Relaxed crystal structures

SrP2O6 (P21/c), relaxed in r2SCAN:
{"group": "P2_1/c", "cell": {"a": 4.505, "b": 10.923, "c": 10.41, "beta": 91.67}, "sites": [["Sr", "4e", 0.0294, 0.1926, 0.0138], ["P", "4e", 0.0698, 0.5125, 0.7834], ["P", "4e", 0.4358, 0.6519, 0.2071], ["O", "4e", 0.0175, 0.121, 0.6431], ["O", "4e", 0.0411, 0.5141, 0.6398], ["O", "4e", 0.1012, 0.6109, 0.1693], ["O", "4e", 0.395, 0.0279, 0.3306], ["O", "4e", 0.4695, 0.6732, 0.348], ["O", "4e", 0.4985, 0.2485, 0.8858]]}

SrSeO4 (P21/c), relaxed in r2SCAN:
{"group": "P2_1/c", "cell": {"a": 6.871, "b": 7.355, "c": 8.665, "beta": 127.03}, "sites": [["Sr", "4e", 0.1787, 0.1567, 0.2795], ["Se", "4e", 0.3085, 0.665, 0.1935], ["O", "4e", 0.1165, 0.6621, 0.6148], ["O", "4e", 0.1913, 0.5047, 0.2469], ["O", "4e", 0.3287, 0.6099, 0.0194], ["O", "4e", 0.4108, 0.2152, 0.1241]]}

SrTa2O6 (Pnma), relaxed in r2SCAN:
{"group": "Pnma", "cell": {"a": 11.044, "b": 7.638, "c": 5.625}, "sites": [["Sr", "4c", 0.0394, 0.25, 0.0378], ["Ta", "8d", 0.1426, 0.5043, 0.5354], ["O", "4c", 0.1461, 0.25, 0.4695], ["O", "4c", 0.3702, 0.25, 0.1384], ["O", "8d", 0.0242, 0.5337, 0.2819], ["O", "8d", 0.2134, 0.0489, 0.859]]}

SrScIO6 (P-31c), relaxed in r2SCAN:
{"group": "P-31c", "cell": {"a": 5.353, "c": 10.494}, "sites": [["Sr", "2b", 0, 0, 0], ["Sc", "2c", "1/3", "2/3", 0.25], ["I", "2d", "2/3", "1/3", 0.25], ["O", "12i", 0.0317, 0.3916, 0.648]]}

SrSnTeO6 (P312), relaxed in r2SCAN:
{"group": "P312", "cell": {"a": 5.319, "c": 5.368}, "sites": [["Sr", "1a", 0, 0, 0], ["Sn", "1d", "1/3", "2/3", 0.5], ["Te", "1f", "2/3", "1/3", 0.5], ["O", "6l", 0.3847, 0.0186, 0.705]]}

SrScIO6 (P312), relaxed in r2SCAN:
{"group": "P312", "cell": {"a": 5.345, "c": 5.269}, "sites": [["Sr", "1a", 0, 0, 0], ["Sc", "1d", "1/3", "2/3", 0.5], ["I", "1f", "2/3", "1/3", 0.5], ["O", "6l", 0.3908, 0.0311, 0.7031]]}

SrClF (P4/nmm), relaxed in r2SCAN:
{"group": "P4/nmm", "origin": 2, "cell": {"a": 4.124, "c": 6.98}, "sites": [["Sr", "2c", 0.25, 0.25, 0.2002], ["Cl", "2c", 0.25, 0.25, 0.6453], ["F", "2a", 0.75, 0.25, 0]]}
